Relaxed surfaces of Mn5FeCo6 (Cmmm)

Miller indices refer to the conventional cell with roughly a = 4.0 Å, b = 12.1 Å, c = 5.7 Å. A slab's termination, or an adsorbate's site, needn't be the most stable one. Unless it was free, the lattice is the bulk crystal's, which may come from another functional.

A (132) slab (36 Co, 6 Fe and 30 Mn atoms, net moment 170.2 μB), relaxed in r2SCAN:
72
Lattice="8.5228 0 0 2.8381 8.0341 0 0 0 24.3477" pbc="T T F"
Co 4.259 4.018 7.075
Co 7.127 4.084 7.081
Co 9.901 4.081 7.077
Co 4.269 8.033 7.108
Co 7.111 7.976 7.115
Co 9.905 7.967 7.083
Mn 2.834 2.016 7.164
Mn 5.688 2.006 7.179
Mn 8.507 2.01 7.178
Mn 2.821 6.022 7.175
Mn 5.69 6.023 7.164
Fe 8.513 6.029 7.288
Mn 2.838 4.019 9.131
Mn 5.674 4.02 9.134
Mn 8.517 4.01 9.146
Fe 5.673 8.032 9.13
Mn 11.353 8.027 9.129
Mn 5.684 0.011 9.157
Co 1.419 1.988 9.165
Co 4.243 1.992 9.151
Co 7.109 2.009 9.173
Co 4.269 6.044 9.165
Co 7.097 6.044 9.167
Co 9.924 6.025 9.172
Co 1.422 0.014 11.147
Co 7.115 0.012 11.168
Mn 2.843 2.014 11.174
Mn 5.673 2.009 11.171
Fe 8.523 2.009 11.167
Co 4.268 4.017 11.181
Co 7.098 4.004 11.182
Co 9.933 4.005 11.165
Mn 2.845 6.025 11.181
Mn 5.673 6.022 11.18
Mn 8.517 6.023 11.189
Co 7.081 8.033 11.151
Mn 0.008 0.002 13.168
Mn 2.836 0 13.167
Mn 5.686 0.002 13.159
Co 1.413 2.008 13.167
Co 4.27 2.019 13.182
Co 7.105 2.02 13.166
Mn 2.838 4.011 13.173
Fe 5.68 4.016 13.18
Mn 8.53 4.016 13.177
Co 4.259 6.011 13.201
Co 7.088 6.013 13.179
Co 9.96 6.026 13.196
Co 4.28 0 15.176
Mn 2.842 2.006 15.217
Mn 5.686 2.015 15.202
Mn 8.529 2.005 15.214
Co 1.438 4.033 15.197
Co 4.261 4.037 15.182
Co 7.095 4.016 15.174
Fe 2.845 6.027 15.218
Mn 5.689 6.032 15.218
Mn 8.519 6.014 15.191
Co 4.249 8.015 15.182
Co 9.945 8.015 15.18
Fe 8.528 8.03 17.06
Mn 2.86 0.003 17.173
Mn 8.513 0.002 17.184
Mn 2.846 4.009 17.184
Mn 5.696 4.015 17.17
Mn 8.515 4.019 17.169
Co 4.249 6.026 17.239
Co 9.931 6.083 17.233
Co 4.302 1.944 17.271
Co 7.076 1.941 17.266
Co 1.421 2.007 17.272
Co 7.136 6.092 17.265

A (010) slab (12 Co, 2 Fe and 10 Mn atoms, net moment 57 μB), relaxed in r2SCAN with the first 8 atoms held:
24
Lattice="4.0187 0 0 0 5.68 0 0 0 24.3349" pbc="T T F"
Mn 0 0 11.158
Co 2.009 1.428 11.17
Mn 0 2.84 11.151
Co 2.009 4.252 11.17
Mn 2.009 0 13.165
Co 0 1.438 13.165
Fe 2.009 2.84 13.165
Co 0 4.242 13.165
Mn 0 0 7.092
Co 2.009 1.472 7.053
Co 2.009 4.208 7.053
Fe 0 2.84 7.254
Mn 2.009 0 9.106
Co 0 1.427 9.119
Mn 2.009 2.84 9.149
Co 0 4.253 9.119
Mn 0 0 15.192
Co 2.009 1.43 15.155
Mn 0 2.84 15.204
Co 2.009 4.25 15.155
Mn 2.009 0 17.135
Mn 2.009 2.84 17.14
Co 0 1.417 17.266
Co 0 4.263 17.266

A (100) slab (36 Co, 6 Fe and 30 Mn atoms, net moment 170.7 μB), relaxed in r2SCAN:
72
Lattice="5.68 0 0 0 12.05 0 0 0 24.3267" pbc="T T F"
Co 1.449 1.934 7.072
Co 4.231 1.934 7.072
Co 1.436 6.025 7.08
Co 4.244 6.025 7.08
Co 1.449 10.116 7.072
Co 4.231 10.116 7.072
Mn 0 0 7.16
Mn 0 3.983 7.162
Mn 2.84 3.988 7.16
Mn 0 8.067 7.162
Mn 2.84 8.062 7.16
Fe 2.84 0 7.291
Mn 0 2 9.132
Mn 2.84 2.021 9.149
Co 1.431 4.032 9.141
Co 4.249 4.032 9.141
Mn 0 6.025 9.102
Fe 2.84 6.025 9.104
Co 1.431 8.018 9.141
Co 4.249 8.018 9.141
Mn 2.84 10.029 9.149
Mn 0 10.05 9.132
Co 1.442 0 9.182
Co 4.238 0 9.182
Co 1.443 6.025 11.134
Co 4.237 6.025 11.134
Mn 0 0 11.191
Fe 2.84 0 11.184
Co 1.427 1.996 11.166
Co 4.253 1.996 11.166
Mn 0 4.02 11.154
Mn 2.84 4.011 11.16
Mn 0 8.03 11.154
Mn 2.84 8.039 11.16
Co 1.427 10.054 11.166
Co 4.253 10.054 11.166
Mn 0 6.025 13.136
Fe 2.84 6.025 13.142
Co 1.443 0 13.193
Co 4.237 0 13.193
Mn 0 2.005 13.172
Mn 2.84 2.014 13.167
Co 1.427 4.029 13.16
Co 4.253 4.029 13.16
Co 1.427 8.021 13.16
Co 4.253 8.021 13.16
Mn 0 10.045 13.172
Mn 2.84 10.036 13.167
Co 1.442 6.025 15.144
Co 4.238 6.025 15.144
Mn 0 0 15.224
Fe 2.84 0 15.223
Co 1.431 1.993 15.185
Co 4.249 1.993 15.185
Mn 0 4.025 15.195
Mn 2.84 4.004 15.178
Mn 0 8.025 15.195
Mn 2.84 8.046 15.178
Co 1.431 10.057 15.185
Co 4.249 10.057 15.185
Fe 2.84 6.025 17.035
Co 1.436 0 17.246
Co 4.244 0 17.246
Mn 0 2.042 17.165
Mn 2.84 2.037 17.167
Mn 0 6.025 17.167
Mn 0 10.008 17.165
Mn 2.84 10.013 17.167
Co 1.449 4.091 17.254
Co 4.231 4.091 17.254
Co 1.449 7.959 17.254
Co 4.231 7.959 17.254

A (130) slab (24 Co, 4 Fe and 20 Mn atoms, net moment 115.6 μB), relaxed in r2SCAN with the first 24 atoms held:
48
Lattice="5.68 0 0 0 8.5228 0 0 0 24.2369" pbc="T T F"
Co 1.428 1.432 10
Co 4.252 1.432 10
Co 1.438 4.264 9.99
Co 4.242 4.264 9.99
Co 1.428 7.095 9.981
Co 4.252 7.095 9.981
Mn 0 0.003 11.412
Mn 0 2.842 11.411
Fe 2.84 2.842 11.411
Mn 0 5.682 11.41
Mn 2.84 5.688 11.415
Mn 2.84 8.52 11.407
Co 1.438 1.421 12.831
Co 4.242 1.421 12.831
Co 1.428 4.253 12.822
Co 4.252 4.253 12.822
Co 1.428 7.112 12.841
Co 4.252 7.112 12.841
Mn 2.84 5.678 14.247
Mn 0 0 14.252
Fe 2.84 0 14.252
Mn 0 2.84 14.251
Mn 2.84 2.845 14.256
Mn 0 5.683 14.253
Co 1.241 1.356 7.034
Co 4.439 1.356 7.034
Co 1.614 4.384 7.071
Co 4.066 4.384 7.071
Co 1.618 7.056 7.088
Co 4.062 7.056 7.088
Mn 2.84 2.806 8.531
Mn 0 2.851 8.546
Mn 0 5.683 8.521
Mn 2.84 0.04 8.554
Fe 2.84 5.693 8.63
Mn 0 8.506 8.577
Co 1.434 1.408 15.689
Co 4.246 1.408 15.689
Co 1.432 4.281 15.724
Co 4.248 4.281 15.724
Co 1.446 7.097 15.712
Co 4.234 7.097 15.712
Fe 2.84 5.683 16.984
Mn 0 0.011 17.118
Mn 0 2.827 17.123
Mn 2.84 2.837 17.144
Mn 2.84 0.006 17.157
Mn 0 5.687 17.174

A (010) slab (12 Co, 2 Fe and 10 Mn atoms, net moment 57.4 μB), relaxed in r2SCAN:
24
Lattice="4.0187 0 0 0 5.68 0 0 0 24.3337" pbc="T T F"
Co 2.009 1.437 7.099
Co 2.009 4.243 7.099
Mn 0 0 7.186
Mn 0 2.84 7.163
Mn 2.009 0 9.128
Fe 2.009 2.84 9.129
Co 0 1.446 9.153
Co 0 4.234 9.153
Co 2.009 1.432 11.141
Co 2.009 4.248 11.141
Mn 0 0 11.169
Mn 0 2.84 11.177
Mn 2.009 0 13.165
Co 0 1.432 13.192
Mn 2.009 2.84 13.157
Co 0 4.248 13.192
Mn 0 0 15.205
Co 2.009 1.446 15.18
Fe 0 2.84 15.205
Co 2.009 4.234 15.18
Mn 2.009 0 17.148
Co 0 1.437 17.235
Mn 2.009 2.84 17.171
Co 0 4.243 17.235

A (001) slab (12 Co, 2 Fe and 10 Mn atoms, net moment 57.9 μB), relaxed in r2SCAN with the first 12 atoms held:
24
Lattice="4.0187 0 0 -2.0093 6.025 0 0 0 24.2125" pbc="T T F"
Co 2.009 0 9.955
Co 0 1.995 9.965
Co 2.009 4.03 9.965
Mn 0 0 11.392
Mn 2.009 2.007 11.392
Mn 0 4.018 11.392
Co 2.009 0 12.83
Co 0 1.995 12.82
Co 2.009 4.03 12.82
Fe 0 0 14.232
Mn 2.009 2.014 14.232
Mn 0 4.011 14.232
Co 0 1.639 7.034
Co 2.009 4.386 7.034
Co 2.009 0 7.07
Mn 2.009 2.039 8.496
Mn 0 3.986 8.496
Fe 0 0 8.653
Co 2.009 0 15.647
Co 0 1.989 15.656
Co 2.009 4.036 15.656
Mn 0 0 17.109
Mn 2.009 2.01 17.089
Mn 0 4.015 17.089

A (131) slab (30 Co, 5 Fe and 25 Mn atoms, net moment 144.3 μB), relaxed in r2SCAN with the first 24 atoms held:
60
Lattice="6.9579 0 0 3.4816 7.7792 0 0 0 26.3578" pbc="T T F"
Mn 2.321 2.075 10.955
Mn 3.482 4.667 10.954
Mn 4.642 7.263 10.956
Co 6.945 1.563 11.582
Co 8.114 4.142 11.578
Co 9.274 6.756 11.595
Fe 4.64 1.038 12.225
Mn 5.8 3.635 12.229
Mn 6.961 6.219 12.222
Co 2.334 0.512 12.869
Co 3.487 3.099 12.856
Co 4.647 5.712 12.872
Mn 0 0 13.496
Mn 1.161 2.592 13.495
Mn 2.321 5.187 13.497
Co 5.792 2.067 14.119
Co 6.953 4.68 14.136
Co 8.105 7.267 14.123
Mn 3.479 1.56 14.77
Mn 4.64 4.144 14.763
Fe 5.8 6.742 14.766
Co 1.165 1.024 15.397
Co 2.326 3.637 15.413
Co 3.495 6.216 15.409
Mn 1.272 2.546 7.103
Mn 3.58 7.732 7.114
Fe 2.347 5.17 7.279
Co 5.846 2.071 7.675
Co 7.021 4.632 7.695
Co 8.164 7.225 7.661
Mn 3.501 1.548 8.427
Mn 4.653 4.134 8.386
Mn 5.817 6.736 8.422
Co 1.166 1.051 9.016
Co 2.31 3.646 9.003
Co 3.474 6.197 8.996
Mn 5.799 0.518 9.64
Fe 6.953 3.105 9.643
Mn 8.102 5.718 9.685
Co 3.492 0.007 10.329
Co 4.666 2.589 10.314
Co 5.81 5.159 10.298
Mn 5.796 0.521 16.062
Mn 6.956 3.112 16.066
Mn 8.115 5.706 16.064
Co 4.628 2.615 16.719
Co 5.776 5.194 16.702
Co 6.949 7.773 16.692
Mn 2.319 2.07 17.273
Fe 3.485 4.667 17.262
Mn 4.641 7.267 17.28
Co 7.017 1.531 18.072
Co 8.2 4.139 18.058
Co 9.34 6.69 18.055
Mn 4.565 1.065 18.65
Mn 5.739 3.664 18.664
Mn 6.88 6.262 18.652
Co 1.992 0.672 19.214
Co 3.184 3.294 19.174
Co 4.304 5.804 19.177

A (112) slab (30 Co, 5 Fe and 25 Mn atoms, net moment 143.2 μB), relaxed in r2SCAN with the first 20 atoms held:
60
Lattice="6.3512 0 0 -2.5428 9.5077 0 0 0 24.9262" pbc="T T F"
Mn 1.268 2.038 10.95
Co 0.621 4.416 10.941
Mn 0.004 6.794 10.951
Co -0.65 9.161 10.954
Co 5.716 0.67 11.723
Mn 5.08 3.057 11.709
Co 4.444 5.445 11.695
Fe 3.808 7.811 11.709
Co 3.187 1.698 12.477
Mn 2.54 4.077 12.469
Co 1.916 6.461 12.465
Mn 1.262 8.829 12.467
Mn 1.275 0.343 13.229
Co 0.621 2.71 13.231
Mn -0.003 5.095 13.227
Co -0.65 7.473 13.219
Fe 5.08 1.361 13.987
Co 4.444 3.727 14.001
Mn 3.808 6.114 13.987
Co 3.173 8.502 13.973
Mn -1.24 6.56 7.137
Co -1.848 9.025 7.139
Co -0.563 4.165 7.195
Fe -0.014 1.781 7.295
Co 4.435 0.393 7.837
Mn 3.8 2.757 7.858
Co 3.178 5.121 7.866
Mn 2.539 7.518 7.876
Co 1.902 1.335 8.566
Co 0.645 6.055 8.592
Mn 1.295 3.731 8.719
Mn 0 8.481 8.714
Mn 6.343 0.006 9.41
Co -0.639 2.407 9.409
Fe -1.276 4.775 9.397
Co 4.444 7.124 9.43
Mn 3.807 1.021 10.168
Co 3.206 3.408 10.174
Mn 2.532 5.773 10.167
Co 1.923 8.147 10.191
Co 3.184 0.013 14.747
Mn 2.527 2.373 14.76
Co 1.911 4.757 14.767
Mn 1.265 7.133 14.774
Co 0.622 1.009 15.499
Mn 0.024 3.381 15.539
Co -0.652 5.745 15.52
Mn -1.268 8.131 15.539
Fe 3.808 4.422 16.182
Mn 2.536 9.171 16.229
Co 4.415 2.095 16.303
Co 3.144 6.792 16.332
Mn 2.539 0.642 17.045
Co 1.983 3.064 17.082
Mn 1.254 5.387 17.066
Co 0.661 7.786 17.098
Co -0.774 3.943 17.743
Mn -0.02 1.623 17.755
Mn -1.314 6.351 17.771
Co -1.959 8.694 17.775

A (112) slab (30 Co, 5 Fe and 25 Mn atoms, net moment 143.3 μB), relaxed in r2SCAN:
60
Lattice="6.3512 0 0 -2.5428 9.5077 0 0 0 24.9256" pbc="T T F"
Mn 2.523 0.757 7.141
Co 1.864 3.137 7.16
Mn 1.301 5.515 7.166
Co 0.7 7.95 7.159
Co -1.976 8.906 7.823
Co -0.673 4.054 7.864
Mn -1.278 6.503 7.85
Fe 0.025 1.741 7.989
Co 4.504 0.332 8.557
Co 3.221 5.053 8.609
Mn 3.794 2.699 8.69
Mn 2.535 7.458 8.72
Co 1.88 1.376 9.411
Mn 1.275 3.767 9.407
Co 0.603 6.113 9.414
Mn -0.008 8.51 9.388
Co -0.63 2.388 10.155
Fe 5.075 4.754 10.15
Co -1.901 7.113 10.187
Mn 3.804 9.496 10.174
Mn 3.814 1.012 10.945
Co 3.19 3.406 10.942
Mn 2.532 5.766 10.94
Co 1.912 8.149 10.963
Mn 1.269 2.039 11.709
Co 0.614 4.416 11.689
Mn 0.003 6.794 11.701
Co -0.651 9.159 11.707
Co 4.445 5.443 12.441
Co 5.714 0.671 12.484
Mn 5.08 3.057 12.463
Fe 3.808 7.811 12.463
Co 3.194 1.698 13.236
Mn 2.539 4.076 13.217
Co 1.917 6.463 13.219
Mn 1.263 8.828 13.225
Mn 1.276 0.348 13.986
Co 0.618 2.708 13.984
Mn -0.006 5.102 13.98
Co -0.646 7.474 13.963
Co 3.166 8.509 14.739
Fe 5.085 1.36 14.775
Co 4.439 3.727 14.77
Mn 3.813 6.126 14.752
Co 3.205 0.002 15.511
Mn 2.533 2.348 15.519
Co 1.928 4.738 15.515
Mn 1.274 7.112 15.538
Mn 0.015 3.416 16.236
Mn -1.269 8.164 16.206
Co 0.588 1.061 16.316
Co -0.696 5.783 16.369
Fe 3.783 4.374 16.936
Co 4.481 2.06 17.062
Co 3.242 6.716 17.103
Mn 2.543 9.119 17.075
Mn 2.507 0.599 17.76
Co 1.945 2.978 17.766
Mn 1.286 5.357 17.784
Co 0.566 7.672 17.766

A (111) slab (24 Co, 4 Fe and 20 Mn atoms, net moment 114.2 μB), relaxed in r2SCAN with the first 18 atoms held:
48
Lattice="6.3512 0 0 -1.2714 6.8408 0 0 0 26.6701" pbc="T T F"
Co 4.444 4.381 11.087
Mn 2.54 2.833 11.361
Co 0.621 1.291 11.625
Fe 3.808 6.607 11.888
Co 1.916 5.083 12.151
Mn -0.003 3.541 12.415
Co 4.444 1.993 12.689
Mn 2.533 0.474 12.942
Co -0.65 5.786 13.199
Mn 3.808 4.249 13.471
Co 1.916 2.712 13.742
Mn 0.004 1.184 14
Co 3.173 6.505 14.252
Mn 1.269 4.957 14.526
Co 5.701 3.415 14.791
Fe 3.808 1.891 15.054
Co 1.916 0.366 15.317
Mn 5.076 5.665 15.581
Mn 0.063 0.004 7.143
Co 3.231 5.189 7.424
Mn 1.226 3.735 7.639
Co 5.567 2.325 7.89
Mn 3.782 0.646 8.161
Co 0.626 5.953 8.439
Fe 5.075 4.506 8.807
Co 3.226 2.973 8.911
Mn 1.254 1.42 9.256
Co 4.445 6.706 9.497
Mn 2.528 5.175 9.754
Co 0.621 3.654 10.022
Mn 5.069 2.118 10.282
Co 3.188 0.586 10.56
Mn 0.015 5.906 10.837
Co 3.179 4.107 15.86
Mn 1.265 2.586 16.121
Co 5.702 1.062 16.377
Mn 2.542 6.411 16.654
Co 0.628 4.842 16.906
Mn 5.122 3.278 17.184
Mn 1.271 0.202 17.668
Co 3.172 1.829 17.661
Co 4.402 5.477 17.993
Fe 2.477 4.128 18.105
Co 0.768 2.502 18.529
Mn 5.243 0.884 18.808
Co 1.951 6.278 18.989
Mn -0.059 4.702 19.31
Co 4.191 3.112 19.366

A (110) slab (36 Co, 6 Fe and 30 Mn atoms, net moment 175 μB), relaxed in r2SCAN:
72
Lattice="5.68 0 0 0 12.7025 0 0 0 25.7168" pbc="T T F"
Mn 0 12.55 7.109
Fe 2.84 12.63 7.277
Co 1.428 1.824 7.652
Co 4.252 1.824 7.652
Co 1.414 7.856 7.81
Co 4.266 7.856 7.81
Mn 2.84 10.03 8.313
Mn 0 3.812 8.387
Mn 2.84 3.815 8.375
Mn 0 10.037 8.359
Co 1.434 5.8 8.98
Co 4.246 5.8 8.98
Co 1.457 12.007 8.994
Co 4.223 12.007 8.994
Mn 0 1.254 9.629
Mn 2.84 1.277 9.656
Mn 0 7.637 9.76
Mn 2.84 7.643 9.751
Co 1.432 3.188 10.284
Co 4.248 3.188 10.284
Co 1.435 9.542 10.314
Co 4.245 9.542 10.314
Mn 0 5.078 10.932
Fe 2.84 5.076 10.929
Mn 0 11.429 10.955
Fe 2.84 11.427 10.952
Co 1.43 0.614 11.575
Co 4.25 0.614 11.575
Co 1.431 6.964 11.609
Co 4.249 6.964 11.609
Mn 0 2.534 12.213
Mn 2.84 2.525 12.215
Mn 0 8.909 12.232
Mn 2.84 8.898 12.227
Co 1.446 4.435 12.844
Co 4.234 4.435 12.844
Co 1.446 10.804 12.872
Co 4.234 10.804 12.872
Mn 0 0.003 13.504
Mn 2.84 0.012 13.501
Mn 0 6.331 13.485
Mn 2.84 6.342 13.489
Co 1.43 1.923 14.142
Co 4.25 1.923 14.142
Co 1.431 8.276 14.108
Co 4.249 8.276 14.108
Mn 0 3.81 14.762
Fe 2.84 3.813 14.765
Mn 0 10.161 14.785
Fe 2.84 10.163 14.788
Co 1.435 5.698 15.403
Co 4.245 5.698 15.403
Co 1.432 12.051 15.433
Co 4.248 12.051 15.433
Mn 0 7.603 15.956
Mn 2.84 7.597 15.966
Mn 0 1.283 16.088
Mn 2.84 1.26 16.06
Co 1.457 3.233 16.723
Co 4.223 3.233 16.723
Co 1.434 9.439 16.737
Co 4.246 9.439 16.737
Mn 0 11.427 17.33
Mn 2.84 11.424 17.342
Mn 0 5.203 17.358
Mn 2.84 5.209 17.403
Co 1.414 7.383 17.906
Co 4.266 7.383 17.906
Co 1.428 0.713 18.065
Co 4.252 0.713 18.065
Fe 2.84 2.61 18.44
Mn 0 2.689 18.608

A (221) slab (36 Co, 6 Fe and 30 Mn atoms, net moment 173.5 μB), relaxed in r2SCAN with the first 28 atoms held:
72
Lattice="6.3512 0 0 -1.2714 11.9827 0 0 0 24.9645" pbc="T T F"
Co 1.893 1.554 10.441
Mn 3.805 3.096 10.596
Co 5.716 4.628 10.754
Mn 1.268 6.193 10.899
Co 3.187 7.75 11.051
Fe 5.08 9.29 11.2
Co 0.621 10.83 11.349
Mn 3.812 0.404 11.502
Co 5.716 1.969 11.646
Mn 1.275 3.502 11.804
Co 3.187 5.044 11.96
Mn 5.08 6.598 12.104
Co 0.621 8.152 12.248
Mn 2.533 9.694 12.403
Co 4.444 11.226 12.561
Mn 1.268 0.808 12.706
Co 3.187 2.366 12.858
Fe 5.08 3.905 13.007
Co 0.621 5.445 13.156
Mn 2.54 7.002 13.309
Co 4.444 8.567 13.454
Mn 0.004 10.099 13.612
Co 1.916 11.641 13.767
Mn 5.08 1.213 13.911
Co 0.621 2.767 14.055
Mn 2.533 4.309 14.21
Co 4.444 5.841 14.368
Mn -0.003 7.406 14.513
Co 0.195 3.158 7.222
Mn 2.443 4.895 7.256
Co 4.366 6.494 7.44
Fe -0.086 8.016 7.7
Co 1.758 9.504 7.718
Mn 3.745 11.06 7.81
Co 0.422 0.835 8.067
Mn 2.49 2.245 8.106
Co 4.503 3.762 8.287
Mn -0.024 5.375 8.474
Co 1.892 6.964 8.52
Mn 3.777 8.475 8.801
Co -0.633 10.019 8.862
Co 4.545 1.214 9.081
Mn 1.256 11.596 9.069
Fe 0.025 2.703 9.498
Co 1.873 4.212 9.507
Mn 3.789 5.776 9.667
Co -0.648 7.354 9.833
Mn 1.268 8.891 9.991
Co 3.179 10.434 10.129
Mn 5.078 11.965 10.289
Co 1.916 8.965 14.667
Fe 3.814 10.51 14.835
Co 0.619 0.058 14.966
Mn 2.553 1.617 15.123
Co 4.457 3.189 15.267
Mn 0.034 4.729 15.445
Co 1.943 6.263 15.6
Mn 3.808 7.82 15.711
Co -0.683 9.343 15.92
Mn 1.256 10.909 15.992
Co 4.422 0.429 16.236
Mn 0.01 2.031 16.304
Co 1.929 3.559 16.541
Fe 3.84 5.073 16.541
Co -0.669 6.674 16.837
Mn 1.271 8.263 16.923
Co 3.239 9.857 17.015
Mn -1.199 11.359 17.246
Co 2.005 0.944 17.334
Mn 3.888 2.478 17.56
Co 5.787 4.076 17.666
Mn 1.435 5.54 17.832

A (061) slab (36 Co, 6 Fe and 30 Mn atoms, net moment 174.8 μB), relaxed in r2SCAN with the first 30 atoms held:
72
Lattice="4.0187 0 0 -2.0093 18.0739 0 0 0 25.1881" pbc="T T F"
Co 0 15.408 10.449
Co 0 3.364 10.465
Co 2.009 9.375 10.474
Fe 2.009 4.686 10.933
Mn 0 10.713 10.927
Mn 2.009 16.733 10.938
Co 0 6.008 11.4
Co 2.009 12.038 11.416
Co 0 18.071 11.391
Mn 0 1.339 11.878
Mn 2.009 7.364 11.879
Mn 0 13.388 11.881
Co 2.009 2.689 12.343
Co 0 8.719 12.359
Co 2.009 14.73 12.368
Mn 0 4.015 12.832
Fe 2.009 10.041 12.826
Mn 0 16.068 12.82
Co 2.009 5.353 13.284
Co 0 11.363 13.293
Co 2.009 17.393 13.309
Mn 2.009 0.669 13.774
Mn 0 6.695 13.771
Mn 2.009 12.719 13.773
Co 2.009 8.045 14.236
Co 0 2.011 14.261
Co 0 14.074 14.252
Mn 2.009 3.349 14.714
Mn 0 9.37 14.725
Fe 2.009 15.396 14.72
Mn 2.009 5.965 7.138
Mn 2.009 17.998 7.119
Fe 0 12.076 7.255
Co 2.009 1.358 7.604
Co 0 7.469 7.556
Co 2.009 13.366 7.58
Mn 0 14.752 8.045
Mn 0 2.677 8.086
Mn 2.009 8.723 8.103
Co 0 10.036 8.499
Co 2.009 3.978 8.565
Co 2.009 16.064 8.557
Mn 0 5.37 9.04
Mn 2.009 11.378 9.047
Fe 0 17.413 9.074
Co 0 0.623 9.466
Co 2.009 6.671 9.488
Co 0 12.716 9.468
Mn 2.009 2.003 9.971
Mn 0 8.032 9.97
Mn 2.009 14.059 9.977
Co 0 4.673 15.213
Co 2.009 10.715 15.178
Co 0 16.744 15.195
Mn 0 0.006 15.711
Mn 2.009 5.987 15.678
Mn 0 12.032 15.668
Co 2.009 1.416 16.263
Co 2.009 13.408 16.332
Co 0 7.338 16.391
Fe 0 2.685 16.506
Mn 2.009 8.73 16.528
Mn 0 14.793 16.542
Co 2.009 3.878 17.115
Co 0 9.978 17.128
Co 2.009 16.059 17.103
Mn 2.009 11.305 17.603
Mn 0 17.458 17.596
Mn 0 5.17 17.662
Co 0 0.847 17.942
Co 2.009 6.665 17.917
Co 0 12.737 17.9

A (021) slab (18 Co, 3 Fe and 15 Mn atoms, net moment 85 μB), relaxed in r2SCAN with the first 14 atoms held:
36
Lattice="4.0187 0 0 -2.0093 8.2803 0 0 0 26.3175" pbc="T T F"
Mn 0 7.798 10.912
Co 0 5.37 11.273
Mn 0 2.924 11.603
Co 0 0.472 11.952
Fe 2.009 6.332 12.293
Co 2.009 3.912 12.634
Mn 2.009 1.46 12.983
Co 0 7.294 13.314
Mn 0 4.866 13.675
Co 0 2.431 14.03
Mn 0 0 14.36
Co 2.009 5.849 14.69
Mn 2.009 3.414 15.044
Co 2.009 0.986 15.406
Co 0 1.534 7.275
Mn 2.009 7.302 7.432
Co 2.009 4.736 7.841
Fe 2.009 2.392 8.268
Co 2.009 0.06 8.424
Mn 0 5.862 8.842
Co 0 3.401 9.028
Mn 0 0.949 9.553
Co 2.009 6.811 9.877
Mn 2.009 4.392 10.208
Co 2.009 1.958 10.558
Mn 0 6.825 15.738
Co 0 4.358 16.105
Fe 0 1.955 16.465
Co 2.009 7.813 16.781
Mn 2.009 5.365 17.071
Co 2.009 2.886 17.502
Mn 2.009 0.489 17.804
Co 0 6.365 18.13
Mn 0 3.941 18.527
Co 0 1.513 18.797
Mn 2.009 7.3 19.209

A (201) slab (36 Co, 6 Fe and 30 Mn atoms, net moment 175.9 μB), relaxed in r2SCAN with the first 30 atoms held:
72
Lattice="8.5206 0 0 0 8.5206 0 0 0 25.1782" pbc="T T F"
Co 5.193 2.372 10.458
Co 2.372 5.193 10.458
Co 8.036 8.036 10.461
Mn 5.677 0.005 10.929
Fe 2.841 2.841 10.929
Mn 0.005 5.677 10.929
Co 3.31 0.489 11.4
Co 0.489 3.31 11.4
Co 6.166 6.166 11.396
Mn 0.948 0.948 11.876
Mn 6.627 3.789 11.876
Mn 3.789 6.627 11.876
Co 7.106 1.407 12.352
Co 4.25 4.25 12.355
Co 1.407 7.106 12.352
Mn 4.739 1.89 12.823
Mn 1.89 4.739 12.823
Fe 7.575 7.575 12.823
Co 2.38 2.38 13.291
Co 8.044 5.223 13.294
Co 5.223 8.044 13.294
Mn 2.841 0.003 13.77
Mn 0.003 2.841 13.77
Mn 5.682 5.682 13.77
Co 0.463 0.463 14.25
Co 6.141 3.319 14.246
Co 3.319 6.141 14.246
Mn 6.625 0.953 14.717
Fe 3.789 3.789 14.717
Mn 0.953 6.625 14.717
Mn 7.659 4.789 7.112
Mn 4.789 7.659 7.112
Fe 1.868 1.868 7.264
Co 8.055 2.306 7.571
Co 5.194 5.194 7.588
Co 2.306 8.055 7.571
Mn 5.68 2.825 8.081
Mn 2.825 5.68 8.081
Mn 8.505 8.505 8.073
Co 3.312 3.312 8.521
Co 6.2 0.474 8.552
Co 0.473 6.2 8.552
Mn 3.797 0.935 9.035
Mn 0.935 3.797 9.035
Fe 6.615 6.615 9.073
Co 1.441 1.441 9.484
Co 7.103 4.298 9.457
Co 4.298 7.103 9.457
Mn 7.58 1.902 9.978
Mn 4.728 4.728 9.957
Mn 1.902 7.58 9.978
Co 4.246 1.433 15.198
Co 1.433 4.246 15.198
Co 7.106 7.106 15.198
Mn 1.92 1.92 15.695
Mn 7.598 4.74 15.688
Mn 4.74 7.598 15.688
Co 8.07 2.307 16.327
Co 2.307 8.07 16.327
Mn 5.688 2.789 16.527
Co 5.215 5.215 16.464
Mn 2.789 5.688 16.527
Fe 8.485 8.485 16.473
Co 6.245 0.517 17.105
Co 3.385 3.385 17.102
Co 0.517 6.245 17.105
Mn 3.844 0.959 17.634
Mn 0.959 3.844 17.634
Mn 6.795 6.795 17.701
Co 1.344 1.344 17.905
Co 6.938 4.332 17.918
Co 4.332 6.938 17.918
